Relaxed crystal structures

NaInSnP2 (R3m), relaxed in r2SCAN+rVV10:
{"group": "R3m", "cell": {"a": 3.994, "c": 27.114}, "sites": [["Na", "3a", 0, 0, 0], ["In", "3a", 0, 0, 0.4397], ["Sn", "3a", 0, 0, 0.545], ["P", "3a", 0, 0, 0.7353], ["P", "3a", 0, 0, 0.2563]]}

KAl3SnP4 (P3m1), relaxed in r2SCAN+rVV10:
{"group": "P3m1", "cell": {"a": 3.891, "c": 15.806}, "sites": [["K", "1a", 0, 0, 0], ["P", "1c", "2/3", "1/3", 0.1441], ["Al", "1b", "1/3", "2/3", 0.1946], ["P", "1b", "1/3", "2/3", 0.3471], ["Al", "1a", 0, 0, 0.3931], ["P", "1a", 0, 0, 0.546], ["Al", "1c", "2/3", "1/3", 0.5923], ["Sn", "1c", "2/3", "1/3", 0.7645], ["P", "1b", "1/3", "2/3", 0.8423]]}

KGaSnSi4P2 (P3m1), relaxed in r2SCAN+rVV10:
{"group": "P3m1", "cell": {"a": 3.881, "c": 15.749}, "sites": [["K", "1a", 0, 0, 0], ["P", "1c", "2/3", "1/3", 0.1388], ["Ga", "1b", "1/3", "2/3", 0.1921], ["Si", "1b", "1/3", "2/3", 0.3468], ["Si", "1a", 0, 0, 0.3946], ["Si", "1a", 0, 0, 0.5448], ["Si", "1c", "2/3", "1/3", 0.5924], ["Sn", "1c", "2/3", "1/3", 0.7573], ["P", "1b", "1/3", "2/3", 0.834]]}

KAl3SnP4 (P63mc), relaxed in r2SCAN+rVV10:
{"group": "P6_3mc", "cell": {"a": 3.887, "c": 31.646}, "sites": [["K", "2b", "1/3", "2/3", 0], ["P", "2a", 0, 0, 0.0719], ["Al", "2b", "1/3", "2/3", 0.5972], ["P", "2b", "1/3", "2/3", 0.6734], ["Al", "2b", "1/3", "2/3", 0.1964], ["P", "2b", "1/3", "2/3", 0.2728], ["Al", "2a", 0, 0, 0.2959], ["Sn", "2a", 0, 0, 0.3822], ["P", "2b", "1/3", "2/3", 0.4212]]}

KGaAl2SnP4 (P63mc), relaxed in r2SCAN+rVV10:
{"group": "P6_3mc", "cell": {"a": 3.881, "c": 31.659}, "sites": [["K", "2b", "1/3", "2/3", 0], ["P", "2a", 0, 0, 0.0716], ["Ga", "2b", "1/3", "2/3", 0.5972], ["P", "2b", "1/3", "2/3", 0.6732], ["Al", "2b", "1/3", "2/3", 0.1961], ["P", "2b", "1/3", "2/3", 0.2725], ["Al", "2a", 0, 0, 0.2957], ["Sn", "2a", 0, 0, 0.382], ["P", "2b", "1/3", "2/3", 0.4211]]}

KGaAl2SnP4 (P3m1), relaxed in r2SCAN+rVV10:
{"group": "P3m1", "cell": {"a": 3.888, "c": 15.992}, "sites": [["K", "1a", 0, 0, 0], ["P", "1c", "2/3", "1/3", 0.1394], ["Al", "1b", "1/3", "2/3", 0.1905], ["P", "1b", "1/3", "2/3", 0.3403], ["Al", "1a", 0, 0, 0.3866], ["P", "1a", 0, 0, 0.5363], ["Ga", "1c", "2/3", "1/3", 0.5826], ["P", "1c", "2/3", "1/3", 0.731], ["Sn", "1b", "1/3", "2/3", 0.8094]]}

KGaAl2SnP4 (R3m), relaxed in r2SCAN+rVV10:
{"group": "R3m", "cell": {"a": 3.878, "c": 47.469}, "sites": [["K", "3a", 0, 0, 0], ["P", "3a", 0, 0, 0.3814], ["Al", "3a", 0, 0, 0.7318], ["P", "3a", 0, 0, 0.7825], ["Al", "3a", 0, 0, 0.1313], ["P", "3a", 0, 0, 0.1819], ["Ga", "3a", 0, 0, 0.531], ["Sn", "3a", 0, 0, 0.5874], ["P", "3a", 0, 0, 0.2801]]}

KAl3SnP4 (R3m), relaxed in r2SCAN+rVV10:
{"group": "R3m", "cell": {"a": 3.886, "c": 47.477}, "sites": [["K", "3a", 0, 0, 0], ["P", "3a", 0, 0, 0.3813], ["Al", "3a", 0, 0, 0.7316], ["P", "3a", 0, 0, 0.7825], ["Al", "3a", 0, 0, 0.4643], ["P", "3a", 0, 0, 0.5152], ["Al", "3a", 0, 0, 0.1973], ["Sn", "3a", 0, 0, 0.2548], ["P", "3a", 0, 0, 0.6142]]}

KAl3SnP4 (P3m1), relaxed in r2SCAN+rVV10:
{"group": "P3m1", "cell": {"a": 3.896, "c": 31.86}, "sites": [["K", "1a", 0, 0, 0], ["P", "1c", "2/3", "1/3", 0.0697], ["Al", "1b", "1/3", "2/3", 0.0955], ["P", "1b", "1/3", "2/3", 0.1705], ["Al", "1a", 0, 0, 0.1939], ["P", "1a", 0, 0, 0.2692], ["Al", "1c", "2/3", "1/3", 0.2926], ["P", "1c", "2/3", "1/3", 0.3679], ["Al", "1b", "1/3", "2/3", 0.3913], ["P", "1b", "1/3", "2/3", 0.4666], ["Al", "1a", 0, 0, 0.49], ["P", "1a", 0, 0, 0.5654], ["Al", "1c", "2/3", "1/3", 0.5885], ["P", "1c", "2/3", "1/3", 0.6632], ["Sn", "1b", "1/3", "2/3", 0.7026], ["K", "1c", "2/3", "1/3", 0.7972], ["P", "1a", 0, 0, 0.865], ["Sn", "1b", "1/3", "2/3", 0.9061]]}
